Relaxed structures from a DFT study of interstitial H in amorphous In-Ga-Zn oxide (In:Ga:Zn = 4:1:1)

They can include metastable forms and reference structures, such as a clean host or a free molecule. Learned potentials proposed many of the starting structures, and made any amorphous part.

A periodic cell (Ga12HIn48O102Zn12, charge +1), relaxed in HSE06:
175
Lattice="13.1748 0 0 0 13.1748 0 0 0 13.1748" pbc="T T T"
In 1.178 4.048 0.115
O 1.899 10.616 0.099
In 8.929 4.805 0.214
O 10.248 3.098 0.482
Ga 11.373 10.048 0.537
In 5.558 12.507 0.476
In 4.641 4.719 0.612
Ga 1.391 6.855 0.568
O 12.644 8.641 0.654
O 1.925 2.107 0.79
O 9.609 9.837 0.752
Zn 9.765 1.146 0.894
O 2.556 5.344 1.032
O 9.946 6.666 1.024
Ga 6.842 2.192 1.129
Zn 0.677 11.89 1.086
O 3.923 8.485 1.3
Ga 3.057 10.095 1.497
O 7.444 8.244 1.576
O 4.418 11.277 1.807
O 12.285 10.873 1.917
O 7.284 11.925 2.043
O 5.669 0.828 2.093
O 8.375 1.867 2.137
In 11.515 2.833 2.079
O 5.583 3.394 2.122
O 8.206 5.017 2.239
O 1.37 7.536 2.226
O 11.202 0.834 2.289
O 4.89 6.048 2.258
Ga 0.236 9.05 2.408
In 8.417 10.251 2.438
O 0.124 3.631 2.595
In 5.558 8.127 2.568
O 1.66 10.272 2.734
In 1.34 1.872 2.8
In 8.827 7.007 2.756
O 0.774 13.043 2.775
In 2.921 6.518 3.133
In 8.178 0.248 3.336
Ga 4.976 2.019 3.267
In 6.38 4.948 3.332
In 11.696 12.306 3.346
In 5.553 11.644 3.527
O 3.204 2.27 3.603
O 6.394 9.75 3.614
Zn 9.238 4.145 3.653
O 9.246 8.806 3.735
O 9.654 11.915 3.704
O 12.64 8.513 3.98
H 3.577 0.293 4.114
O 10.841 3.252 4.095
O 6.801 6.936 4.103
O 4.071 7.849 4.339
In 1.635 11.808 4.28
O 3.742 12.535 4.301
O 9.857 6.042 4.354
O 1.895 5.429 4.564
O 6.839 12.677 4.736
In 12.703 4.07 4.777
O 7.71 4.208 4.835
O 0.872 2.485 4.918
O 4.783 4.718 4.914
O 5.58 2.082 4.973
In 11.232 7.366 5.014
O 12.739 11.443 5.023
In 2.903 3.666 5.115
In 7.562 8.732 5.069
O 8.815 1.039 5.435
O 2.144 10.245 5.583
Zn 9.122 12.11 5.627
In 5.224 6.584 5.745
In 0.244 9.416 5.729
O 1.858 0.094 5.851
O 12.417 5.763 5.905
Zn 6.182 3.731 5.956
Zn 8.605 5.677 6
O 8.144 10.463 6.044
In 3.78 9.14 6.14
In 6.752 0.923 6.276
In 9.999 2.491 6.264
O 4.846 10.974 6.251
Ga 0.688 1.376 6.391
O 11.421 8.819 6.446
O 8.73 7.639 6.542
O 5.915 8.483 6.533
O 12.197 0.62 6.677
In 1.567 6.054 6.723
In 3.592 12.544 6.704
O 11.93 3.159 6.76
O 2.12 4.049 6.937
O 3.599 6.998 7.033
O 0.779 7.884 7.037
O 6.687 5.686 7.057
O 10.225 11.633 7.21
In 12.254 11.852 7.225
O 9.401 4.296 7.27
In 9.6 9.526 7.325
In 6.527 10.771 7.44
O 5.004 0.594 7.598
O 6.569 2.764 7.591
O 7.433 12.726 7.752
In 11.723 4.876 7.91
O 0.251 10.32 7.881
In 7.206 7.615 8.075
O 9.867 1.368 8.213
O 0.956 1.649 8.253
O 3.277 9.288 8.312
In 12.386 8.229 8.43
O 2.509 12.109 8.398
Zn 4.801 2.377 8.486
In 11.941 1.59 8.64
In 7.599 4.348 8.563
O 7.802 9.562 8.599
Zn 9.195 12.505 8.634
O 0.593 5.495 8.652
O 11.106 6.547 8.844
Ga 3.913 7.638 8.808
Ga 1.915 10.392 8.756
In 1.411 3.575 8.995
O 10.758 9.354 9.01
Ga 6.161 0.017 9.218
O 3.391 3.251 9.31
O 8.083 6.256 9.428
O 5.715 11.417 9.354
O 5.637 7.765 9.544
O 12.457 12.876 9.526
O 12.236 3.432 9.584
In 1.35 13.111 9.717
Ga 9.137 1.768 9.854
O 3.11 6.45 9.873
O 5.931 4.492 10.111
O 7.821 0.521 10.158
O 5.33 1.4 10.199
O 8.347 3.317 10.273
O 0.219 8.213 10.259
O 9.668 11.808 10.438
In 9.841 6.468 10.47
O 1.63 10.916 10.539
In 1.151 6.43 10.589
In 3.852 4.656 10.732
In 9.96 9.78 10.785
In 6.232 9.993 10.774
O 10.662 1.477 10.864
In 6.457 6.355 10.931
O 1.877 1.329 11.09
O 1.721 4.509 11.237
O 8.013 9.06 11.294
In 6.517 2.745 11.358
In 11.438 12.652 11.47
Zn 3.815 1.393 11.579
In 11.362 3.305 11.564
O 4.386 9.58 11.577
O 10.515 5.106 11.845
O 10.481 7.963 11.77
Zn 3.267 11.161 11.768
In 0.624 9.526 11.851
In 8.207 12.628 11.932
O 11.808 10.534 11.962
O 4.783 6.178 12.237
O 8.032 6.309 12.193
O 4.43 3.236 12.274
O 1.946 7.777 12.278
O 6.694 11.375 12.308
O 3.938 12.834 12.39
Zn 3.938 7.978 12.502
Ga 0.911 1.281 12.653
O 13.159 12.921 12.726
O 6.873 1.03 12.817
O 12.855 2.692 12.794
In 8.646 8.124 13.047
O 9.936 12.832 12.979
O 7.126 3.685 13.14
O 0.011 5.854 13.051
Zn 11.543 6.857 13.131

A periodic cell (Ga12HIn48O102Zn12, charge -1), relaxed in r2SCAN:
175
Lattice="13.1748 0 0 0 13.1748 0 0 0 13.1748" pbc="T T T"
In 1.101 4.107 0.147
O 1.903 10.664 0.148
In 8.928 4.809 0.203
O 10.252 3.11 0.449
Ga 11.367 10.071 0.486
O 1.973 2.202 0.609
In 4.538 4.726 0.626
Ga 1.355 6.953 0.557
O 12.656 8.681 0.593
O 9.611 9.86 0.73
In 5.569 12.469 0.709
Zn 9.656 1.215 0.904
O 2.507 5.446 1.01
O 9.954 6.671 1.027
Zn 0.678 11.973 1.086
Ga 6.734 2.274 1.194
O 3.918 8.518 1.308
O 7.474 8.218 1.615
Ga 3.047 10.129 1.572
O 7.453 11.934 1.781
O 5.532 3.467 1.95
O 12.271 10.892 1.88
In 11.632 2.788 1.988
O 4.448 11.21 2.076
O 11.096 0.846 2.224
O 8.343 2.003 2.225
O 8.159 4.955 2.217
O 1.35 7.648 2.213
O 4.845 6.111 2.295
H 3.13 0.659 2.409
O 5.807 0.815 2.356
O 0.224 3.69 2.399
Ga 0.195 9.159 2.389
In 8.471 10.273 2.47
In 5.584 8.149 2.576
In 1.58 1.891 2.683
In 8.82 6.89 2.79
O 1.636 10.361 2.781
O 0.612 13.125 2.75
In 2.908 6.607 3.118
In 7.918 0.222 3.223
In 6.279 4.862 3.305
In 11.661 12.361 3.308
O 3.291 2.805 3.44
Zn 9.004 3.607 3.426
Ga 4.434 1.3 3.532
O 6.513 9.764 3.62
O 9.594 11.92 3.64
O 9.342 8.746 3.741
O 12.601 8.587 3.948
O 10.845 3.259 3.99
In 5.319 11.423 4.023
O 6.827 6.905 4.119
In 1.679 12.021 4.242
O 9.877 6 4.38
O 4.092 7.939 4.361
O 3.774 12.808 4.455
O 1.846 5.562 4.561
In 12.697 4.194 4.674
O 0.845 2.544 4.779
O 7.653 4.059 4.769
O 6.858 12.572 4.8
O 4.803 4.775 4.995
In 11.092 7.509 4.985
O 12.731 11.51 4.986
O 5.329 1.923 5.089
In 2.883 3.786 5.134
In 7.643 8.697 5.081
O 8.78 1.058 5.389
Zn 9.09 12.146 5.544
O 2.187 10.396 5.558
In 0.278 9.517 5.65
In 5.29 6.626 5.77
Zn 6.096 3.585 5.872
Zn 8.626 5.555 5.869
O 12.408 5.888 5.872
O 1.636 0.131 5.975
O 8.162 10.476 6.044
In 10.132 2.421 6.165
In 3.705 9.133 6.185
O 4.855 10.976 6.183
In 6.749 0.906 6.299
Ga 0.541 1.58 6.335
O 11.489 8.916 6.444
O 8.858 7.67 6.536
O 12.042 0.758 6.62
O 5.978 8.53 6.571
In 3.545 12.664 6.628
O 12.035 3.248 6.651
In 1.477 6.133 6.691
O 1.922 4.093 6.886
O 6.825 5.729 7.013
O 0.896 8.039 7.009
O 3.631 7.021 7.053
O 10.256 11.695 7.118
In 12.31 11.963 7.129
O 9.476 4.263 7.208
In 9.659 9.595 7.322
In 6.548 10.758 7.449
O 6.554 2.767 7.581
O 5.01 0.564 7.656
In 11.653 4.954 7.821
O 7.442 12.739 7.837
O 0.301 10.429 7.863
In 7.302 7.624 8.071
O 9.818 1.351 8.187
O 0.873 1.718 8.236
O 3.32 9.327 8.343
In 12.436 8.325 8.395
O 2.623 12.145 8.407
Zn 4.772 2.364 8.488
In 7.64 4.341 8.504
O 0.546 5.614 8.65
O 7.882 9.582 8.632
Zn 9.25 12.506 8.569
In 11.888 1.619 8.69
O 11.083 6.662 8.781
Ga 3.939 7.656 8.834
Ga 1.952 10.45 8.765
In 1.345 3.655 8.988
O 10.836 9.503 9.015
O 3.373 3.378 9.14
Ga 6.096 0.003 9.262
O 5.684 11.381 9.331
O 8.101 6.246 9.433
O 12.161 3.525 9.53
O 12.457 12.885 9.483
O 5.679 7.791 9.55
In 1.367 13.166 9.635
Ga 9.097 1.759 9.83
O 3.122 6.481 9.904
O 5.943 4.457 10.076
O 5.197 1.371 10.229
O 8.442 3.38 10.229
O 0.26 8.296 10.226
O 7.677 0.694 10.315
In 9.865 6.511 10.449
O 9.577 11.889 10.413
In 1.138 6.474 10.608
O 1.664 10.989 10.551
In 3.844 4.629 10.703
In 9.891 9.836 10.746
O 10.688 1.492 10.776
In 6.181 9.963 10.774
In 6.458 6.313 10.928
O 1.922 1.352 11.033
O 1.686 4.506 11.193
In 6.535 2.662 11.324
O 7.985 9.088 11.325
In 11.404 12.691 11.448
In 11.293 3.343 11.531
O 4.312 9.579 11.558
Zn 3.812 1.372 11.768
O 10.476 8.024 11.753
In 0.633 9.597 11.841
Zn 3.285 11.209 11.833
O 10.567 5.194 11.858
O 11.777 10.593 11.918
In 8.099 12.635 12.025
O 4.429 3.237 12.235
O 4.773 6.185 12.244
O 8.041 6.329 12.187
O 1.95 7.845 12.263
O 6.535 11.407 12.27
Zn 3.935 7.977 12.515
Ga 0.902 1.33 12.562
O 3.904 12.832 12.612
O 12.808 2.705 12.739
O 13.155 12.959 12.691
O 9.889 12.932 12.943
O 6.749 1.004 12.969
O 7.264 3.589 13.028
O 0.014 5.942 12.957
Zn 11.516 6.875 13.089
In 8.65 8.133 13.068

A periodic cell (Ga12HIn48O102Zn12, charge -1), relaxed in HSE06:
175
Lattice="13.1748 0 0 0 13.1748 0 0 0 13.1748" pbc="T T T"
In 1.218 4.045 0.034
O 1.875 10.653 0.135
O 2.208 2.115 0.15
In 8.93 4.785 0.262
O 10.288 3.087 0.405
Ga 1.31 6.881 0.528
Ga 11.355 10.045 0.484
In 4.59 4.782 0.612
O 12.604 8.639 0.613
In 5.573 12.465 0.693
O 9.601 9.836 0.758
O 2.55 5.445 0.946
Zn 9.69 1.238 0.953
Zn 0.627 11.963 1.035
O 9.941 6.609 1.088
Ga 6.704 2.257 1.262
O 3.868 8.484 1.378
Ga 3.03 10.133 1.55
O 7.515 8.197 1.687
In 11.87 2.729 1.771
O 12.257 10.867 1.879
O 7.409 11.905 1.908
H 2.98 0.225 2.007
O 0.612 3.284 2.02
O 5.481 3.485 1.996
O 4.49 11.141 2.02
In 1.877 1.611 2.206
O 1.3 7.622 2.164
O 5.75 0.825 2.321
O 11.097 0.904 2.298
O 8.318 1.977 2.281
O 8.133 4.941 2.343
O 4.897 6.167 2.261
Ga 0.184 9.143 2.376
In 8.5 10.258 2.51
In 5.622 8.18 2.564
O 0.562 13.071 2.729
O 1.646 10.32 2.782
In 8.866 6.861 2.874
In 2.966 6.781 3.026
In 7.987 0.2 3.283
In 6.26 4.907 3.288
In 11.682 12.378 3.299
Zn 9.076 3.557 3.408
O 10.994 3.646 3.408
O 3.232 2.469 3.534
O 6.544 9.729 3.649
Ga 4.622 1.284 3.7
O 9.631 11.922 3.687
O 9.344 8.737 3.786
In 5.374 11.402 3.94
O 12.649 8.595 3.981
O 6.88 6.837 4.201
In 1.688 12.018 4.18
O 4.175 7.994 4.338
O 3.862 12.806 4.362
O 2.031 5.725 4.507
O 9.914 6.056 4.521
O 6.819 12.578 4.775
In 2.745 3.829 4.925
In 12.278 4.101 4.883
O 4.909 4.728 4.931
O 0.718 2.824 4.971
In 11.175 7.534 5.013
O 12.748 11.525 5.01
O 5.543 1.988 5.109
O 8.087 3.862 5.098
In 7.645 8.686 5.122
O 8.734 1.001 5.466
O 2.212 10.431 5.541
Zn 9.122 12.147 5.605
In 0.298 9.565 5.666
O 1.8 0.234 5.796
In 5.256 6.608 5.765
Zn 6.239 3.656 5.915
Zn 8.651 5.68 6.037
O 12.423 5.846 5.971
O 8.161 10.474 6.068
Ga 0.612 1.521 6.238
In 3.737 9.165 6.153
O 4.881 10.986 6.156
In 6.732 0.827 6.34
In 9.424 2.681 6.464
O 11.463 8.959 6.456
O 12.171 0.711 6.612
O 11.465 3.236 6.639
In 1.476 6.158 6.599
O 8.8 7.688 6.629
O 5.977 8.54 6.583
In 3.58 12.633 6.568
O 2.266 4.263 6.846
O 3.632 7.107 7.008
O 0.845 8.03 6.984
O 6.732 5.74 7.077
O 10.22 11.704 7.213
In 12.247 11.939 7.161
In 9.629 9.599 7.364
In 6.525 10.735 7.473
O 6.66 2.767 7.618
O 9.325 4.504 7.57
O 4.986 0.552 7.656
In 11.601 4.942 7.925
O 0.271 10.424 7.867
O 7.392 12.684 7.855
O 0.857 1.851 8.118
In 7.243 7.656 8.122
O 9.692 1.382 8.229
O 3.304 9.361 8.311
O 2.527 12.148 8.278
In 12.42 8.362 8.387
In 11.798 1.686 8.498
Zn 4.865 2.346 8.506
O 0.548 5.51 8.604
In 7.503 4.433 8.685
O 7.863 9.606 8.664
Zn 9.171 12.49 8.669
In 1.561 3.698 8.793
O 11.144 6.69 8.836
Ga 3.928 7.696 8.798
Ga 1.934 10.457 8.751
O 10.79 9.462 9.052
O 3.502 3.385 9.186
Ga 6.094 13.151 9.317
In 1.292 0.063 9.42
O 5.652 11.364 9.37
O 12.403 12.977 9.405
O 11.926 3.502 9.488
O 8.07 6.359 9.547
O 5.636 7.843 9.57
O 3.103 6.502 9.834
Ga 9.036 1.742 9.908
O 5.946 4.594 10.167
O 0.252 8.267 10.203
O 7.728 0.511 10.288
O 5.273 1.394 10.257
O 8.29 3.306 10.338
In 9.896 6.524 10.443
In 1.135 6.455 10.531
O 1.655 10.962 10.523
O 9.606 11.822 10.482
In 3.87 4.71 10.71
O 1.939 1.301 10.827
O 10.605 1.453 10.835
In 9.844 9.789 10.78
In 6.166 9.998 10.846
In 6.457 6.46 11.014
O 1.739 4.545 11.145
In 6.485 2.715 11.431
O 7.932 9.024 11.365
In 11.38 12.685 11.443
In 11.229 3.32 11.509
O 4.321 9.613 11.654
Zn 3.737 1.427 11.829
O 10.486 5.172 11.846
O 10.436 8.002 11.801
In 0.622 9.577 11.811
Zn 3.239 11.241 11.8
O 11.798 10.575 11.931
In 8.136 12.645 12.081
O 4.486 3.312 12.23
O 4.743 6.249 12.245
Ga 0.885 1.318 12.311
O 1.892 7.819 12.253
O 6.617 11.382 12.349
O 7.934 6.309 12.366
Zn 3.862 8.002 12.544
O 3.978 12.824 12.539
O 12.851 2.702 12.583
O 13.133 12.985 12.644
O 6.781 1.012 12.998
O 13.154 5.846 12.989
O 9.908 12.917 13.007
Zn 11.504 6.827 13.141
In 8.643 8.1 13.123
O 7.248 3.594 13.15

A periodic cell (Ga12HIn48O102Zn12, charge -1), relaxed in r2SCAN:
175
Lattice="13.1748 0 0 0 13.1748 0 0 0 13.1748" pbc="T T T"
In 1.104 4.138 0.049
O 1.868 10.604 0.113
In 8.916 4.777 0.225
Ga 11.011 10.798 0.393
O 10.253 3.041 0.503
O 12.807 8.556 0.524
O 8 0.634 0.571
In 4.456 4.715 0.635
Ga 1.148 7.055 0.553
Zn 9.86 1.062 0.745
O 1.954 2.19 0.701
In 5.457 12.389 0.706
O 9.545 9.846 0.813
O 2.423 5.447 1.007
O 9.95 6.67 1.041
Zn 0.709 11.945 1.043
Ga 6.772 2.178 1.142
O 3.849 8.438 1.35
O 7.438 8.209 1.644
Ga 2.962 10.038 1.561
O 12.214 10.942 1.784
O 5.518 3.435 1.897
O 4.285 11.193 2.044
O 7.032 11.657 2.134
O 5.687 0.758 2.246
O 11.156 0.839 2.23
In 11.432 2.865 2.165
O 8.137 4.965 2.225
O 4.795 6.045 2.319
O 1.268 7.611 2.272
Ga 0.074 9.15 2.292
O 0.063 3.736 2.5
In 8.373 10.147 2.532
O 8.088 2.191 2.596
In 5.524 8.062 2.609
In 1.337 1.981 2.706
O 1.52 10.343 2.723
O 0.779 13.129 2.675
In 8.789 6.869 2.804
In 7.945 0.195 2.976
In 2.834 6.561 3.073
In 6.259 4.781 3.294
In 11.653 12.329 3.321
O 3.201 2.466 3.441
O 9.555 11.923 3.537
Ga 4.62 1.307 3.639
Zn 8.925 3.637 3.556
O 6.367 9.619 3.736
O 9.278 8.706 3.812
O 12.495 8.655 3.889
In 5.467 11.473 3.853
O 6.773 6.849 4.148
O 10.784 3.29 4.154
In 1.761 11.986 4.173
O 3.858 12.826 4.292
O 9.862 5.997 4.393
O 4.016 7.853 4.383
O 1.802 5.447 4.513
In 12.713 4.224 4.721
O 6.933 12.703 4.745
O 0.793 2.533 4.795
O 7.612 4.17 4.88
O 12.768 11.533 4.938
O 4.745 4.713 4.979
In 11.082 7.51 4.96
In 2.88 3.69 5.072
In 7.567 8.644 5.141
O 5.347 1.985 5.175
O 2.21 10.38 5.487
Zn 8.987 12.188 5.461
O 8.835 1.081 5.563
In 0.293 9.503 5.57
In 5.228 6.582 5.766
O 1.787 0.157 5.854
Zn 8.603 5.628 5.918
O 12.384 5.894 5.896
Zn 6.087 3.667 5.979
O 8.109 10.484 6.019
In 3.756 9.161 6.136
O 4.906 11.018 6.141
In 10.07 2.534 6.225
In 6.818 0.949 6.332
Ga 0.65 1.506 6.325
O 11.474 8.93 6.404
O 12.152 0.722 6.599
O 8.807 7.654 6.58
O 5.915 8.517 6.62
In 3.627 12.663 6.574
In 1.513 6.112 6.672
O 11.991 3.235 6.769
O 1.907 4.054 6.832
O 0.869 8.014 6.928
O 10.229 11.717 7.032
O 6.734 5.745 7.081
O 3.596 6.996 7.06
In 12.28 11.923 7.099
O 9.457 4.345 7.266
In 9.644 9.618 7.27
In 6.547 10.79 7.482
O 6.571 2.776 7.631
O 5.044 0.559 7.654
O 0.311 10.416 7.791
In 11.663 4.988 7.862
O 7.456 12.769 7.918
In 7.255 7.646 8.117
O 0.964 1.72 8.211
O 9.869 1.343 8.327
In 12.439 8.354 8.346
O 3.313 9.35 8.293
O 2.605 12.157 8.332
Zn 4.749 2.342 8.46
In 7.625 4.377 8.542
Zn 9.3 12.537 8.526
In 11.951 1.682 8.567
O 0.541 5.596 8.621
O 7.92 9.598 8.63
Ga 1.942 10.468 8.729
O 11.086 6.698 8.805
Ga 3.92 7.683 8.813
O 10.874 9.606 8.944
In 1.385 3.665 8.965
O 3.423 3.468 9.065
Ga 6.133 0.018 9.329
O 5.685 11.396 9.373
O 12.512 12.956 9.416
O 8.08 6.287 9.482
In 1.447 0.026 9.633
O 12.141 3.486 9.589
O 5.644 7.842 9.583
O 3.084 6.534 9.894
Ga 9.098 1.727 9.957
O 5.943 4.527 10.095
O 5.191 1.402 10.211
O 8.413 3.368 10.214
O 0.248 8.309 10.178
O 9.601 11.892 10.389
O 7.649 0.707 10.511
In 9.871 6.439 10.46
O 1.62 10.991 10.513
In 1.097 6.485 10.608
In 3.83 4.704 10.665
In 9.858 9.787 10.656
In 6.145 10.03 10.867
O 1.989 1.377 11.047
In 6.431 6.383 10.972
O 10.546 1.405 11.083
O 1.672 4.508 11.123
In 6.482 2.757 11.277
In 11.544 12.64 11.279
O 7.958 9.171 11.386
In 11.298 3.293 11.576
O 10.413 8.002 11.713
O 4.316 9.607 11.676
Zn 3.883 1.398 11.835
Zn 3.186 11.19 11.823
O 10.468 5.101 11.867
In 0.543 9.56 11.858
O 11.755 10.539 11.859
In 8.302 12.553 12.075
O 4.336 3.329 12.189
O 1.921 7.809 12.244
O 4.742 6.198 12.259
O 7.968 6.325 12.276
O 6.568 11.542 12.305
Zn 3.87 7.954 12.537
Ga 0.958 1.319 12.574
O 3.837 12.808 12.595
O 0.057 12.929 12.624
O 12.876 2.694 12.694
O 13.113 5.924 12.863
H 5.801 1.439 12.95
O 7.378 3.421 12.993
O 10.271 12.459 13.031
Zn 11.509 7.035 13.139
In 8.651 8.13 13.088

A periodic cell (Ga12HIn48O102Zn12, charge -1), relaxed in HSE06:
175
Lattice="13.1748 0 0 0 13.1748 0 0 0 13.1748" pbc="T T T"
O 1.871 10.596 0.105
In 8.898 4.803 0.233
Ga 11.025 10.76 0.392
O 10.278 3.086 0.545
Ga 1.154 7.022 0.527
O 12.808 8.552 0.519
O 8.039 0.633 0.595
In 4.443 4.734 0.627
Zn 9.909 1.085 0.656
O 1.872 2.226 0.726
In 5.457 12.392 0.709
O 9.56 9.819 0.822
O 2.407 5.428 0.957
O 9.939 6.681 1.034
Zn 0.712 11.938 1.061
Ga 6.775 2.192 1.152
O 3.873 8.459 1.347
Ga 2.975 10.048 1.548
O 7.441 8.225 1.645
O 12.216 10.923 1.789
O 5.531 3.482 1.877
O 4.291 11.203 2.04
O 7.037 11.651 2.128
O 5.667 0.769 2.224
O 11.158 0.823 2.215
In 11.354 2.845 2.245
O 8.139 4.992 2.236
O 1.303 7.621 2.226
O 4.782 6.073 2.3
Ga 0.095 9.137 2.28
In 8.369 10.139 2.516
O 8.053 2.182 2.619
In 5.54 8.078 2.604
In 1.309 1.991 2.732
O 13.147 3.672 2.658
O 1.527 10.349 2.702
O 0.801 13.134 2.702
In 8.805 6.89 2.804
In 7.962 0.181 2.928
In 2.861 6.624 3.071
In 6.252 4.825 3.277
In 11.64 12.313 3.294
O 3.185 2.442 3.448
O 9.556 11.936 3.536
Ga 4.612 1.289 3.64
Zn 8.865 3.634 3.566
O 6.362 9.632 3.735
O 9.256 8.721 3.803
In 5.487 11.483 3.836
O 12.539 8.616 3.885
O 6.767 6.867 4.141
O 10.694 3.251 4.215
In 1.785 11.967 4.166
O 3.875 12.802 4.295
O 9.876 6.027 4.393
O 4.044 7.883 4.371
O 1.88 5.513 4.505
O 6.944 12.717 4.712
In 12.615 4.111 4.792
O 0.837 2.537 4.881
O 7.591 4.218 4.879
O 12.757 11.515 4.908
In 2.887 3.738 5.018
O 4.763 4.727 4.956
In 11.141 7.475 4.962
In 7.559 8.656 5.135
O 5.346 1.967 5.17
O 2.205 10.341 5.458
Zn 8.963 12.188 5.455
O 8.812 1.081 5.634
In 0.3 9.487 5.561
In 5.229 6.587 5.762
O 1.825 0.101 5.857
Zn 6.082 3.652 5.948
Zn 8.592 5.657 5.918
O 12.403 5.835 5.889
O 8.099 10.482 6.023
In 3.776 9.169 6.125
O 4.911 11.017 6.168
In 6.797 0.926 6.327
In 9.966 2.567 6.298
Ga 0.716 1.445 6.35
O 11.462 8.926 6.381
In 1.504 6.125 6.617
O 8.779 7.659 6.577
O 5.914 8.517 6.61
In 3.649 12.646 6.598
O 12.227 0.688 6.652
O 11.914 3.213 6.78
O 2.03 4.119 6.819
O 0.817 7.994 6.922
O 3.591 7.037 7.025
O 10.226 11.698 7.031
In 12.26 11.883 7.019
O 6.708 5.764 7.104
O 9.413 4.371 7.286
In 9.629 9.603 7.253
In 6.554 10.783 7.497
O 6.579 2.785 7.603
O 5.056 0.544 7.66
O 0.296 10.428 7.783
In 11.667 4.957 7.897
O 7.457 12.752 7.908
In 7.245 7.644 8.117
O 0.99 1.767 8.22
In 12.423 8.361 8.338
O 3.285 9.355 8.277
O 2.581 12.176 8.342
O 9.895 1.322 8.387
Zn 4.807 2.334 8.469
In 7.593 4.391 8.55
Zn 9.306 12.53 8.535
In 11.972 1.694 8.556
O 0.541 5.55 8.595
O 7.915 9.584 8.611
Ga 1.929 10.482 8.725
O 11.109 6.686 8.789
Ga 3.926 7.696 8.782
In 1.498 3.703 8.874
O 10.836 9.557 8.932
O 3.485 3.451 9.096
Ga 6.175 0.007 9.344
O 5.712 11.393 9.393
O 8.085 6.299 9.499
O 12.533 13.051 9.522
O 11.96 3.491 9.576
O 5.638 7.827 9.567
In 1.446 0.041 9.651
O 3.09 6.527 9.84
Ga 9.094 1.706 9.998
O 5.949 4.554 10.115
O 5.246 1.407 10.218
O 8.341 3.32 10.189
O 0.236 8.3 10.166
In 9.895 6.45 10.426
O 9.634 11.877 10.403
O 7.676 0.629 10.502
In 1.121 6.499 10.548
O 1.617 10.976 10.511
In 3.851 4.726 10.665
In 9.874 9.79 10.661
In 6.162 10.062 10.906
In 6.428 6.407 10.971
O 2.015 1.331 11.089
O 1.691 4.534 11.057
O 10.447 1.399 11.238
In 6.475 2.789 11.297
In 11.538 12.649 11.317
O 7.972 9.198 11.389
In 11.248 3.301 11.581
O 10.395 7.993 11.7
O 4.341 9.612 11.682
Zn 3.911 1.388 11.816
O 10.386 5.091 11.839
Zn 3.187 11.185 11.819
In 0.551 9.546 11.85
O 11.775 10.53 11.861
In 8.32 12.55 12.098
O 4.33 3.346 12.19
O 4.726 6.202 12.24
O 1.914 7.797 12.22
O 7.887 6.347 12.342
O 6.598 11.543 12.345
Zn 3.865 7.963 12.537
Ga 0.938 1.322 12.581
O 12.902 2.728 12.565
O 3.874 12.797 12.582
O 0.032 12.944 12.677
H 5.833 1.449 12.935
O 13.1 5.91 12.858
O 7.417 3.402 12.997
O 10.272 12.414 13.046
In 1.132 4.141 13.102
Zn 11.505 7.045 13.145
In 8.64 8.133 13.081
